Relaxed crystal structures

LiLaSn2 (Cmcm), no spin, relaxed in r2SCAN:
{"group": "Cmcm", "cell": {"a": 4.625, "b": 19.241, "c": 4.553}, "sites": [["La", "4c", 0, 0.1075, 0.25], ["Li", "4c", 0, 0.3235, 0.25], ["Sn", "4c", 0, 0.4565, 0.25], ["Sn", "4c", 0, 0.7504, 0.25]]}

LiGdSn2 (Cmcm), relaxed in PBE:
{"group": "Cmcm", "cell": {"a": 4.472, "b": 19.059, "c": 4.52}, "sites": [["Gd", "4c", 0, 0.1081, 0.25], ["Li", "4c", 0, 0.325, 0.25], ["Sn", "4c", 0, 0.4556, 0.25], ["Sn", "4c", 0, 0.749, 0.25]]}

LiGdPb6 (Fm-3m), relaxed in r2SCAN:
{"group": "Fm-3m", "cell": {"a": 9.697}, "sites": [["Gd", "4a", 0, 0, 0], ["Li", "4b", 0.5, 0.5, 0.5], ["Pb", "24d", 0, 0.25, 0.25]]}

Li2GdPb6 (F-43m), relaxed in r2SCAN:
{"group": "F-43m", "cell": {"a": 10.014}, "sites": [["Gd", "4a", 0, 0, 0], ["Li", "4b", 0.5, 0.5, 0.5], ["Li", "4c", 0.25, 0.25, 0.25], ["Pb", "24g", 0.5195, 0.25, 0.25]]}

LiGdPdPb6 (R3m), relaxed in r2SCAN:
{"group": "R3m", "cell": {"a": 8.046, "c": 13.98}, "sites": [["Li", "3a", 0, 0, 0], ["Gd", "3a", 0, 0, 0.4378], ["Pd", "3a", 0, 0, 0.2127], ["Pb", "9b", 0.1448, 0.8552, 0.8108], ["Pb", "9b", 0.1889, 0.8111, 0.2912]]}

LiGdPb6 (P63/mmc), relaxed in r2SCAN:
{"group": "P6_3/mmc", "cell": {"a": 6.897, "c": 11.069}, "sites": [["Li", "2a", 0, 0, 0], ["Gd", "2c", "1/3", "2/3", 0.25], ["Pb", "6g", 0.5, 0, 0], ["Pb", "6h", 0.8403, 0.6806, 0.25]]}

LiGdPb3Bi3 (R-3m), relaxed in r2SCAN:
{"group": "R-3m", "cell": {"a": 6.866, "c": 17.151}, "sites": [["Gd", "3a", 0, 0, 0], ["Li", "3b", 0, 0, 0.5], ["Pb", "9e", 0.5, 0, 0], ["Bi", "9d", 0.5, 0, 0.5]]}
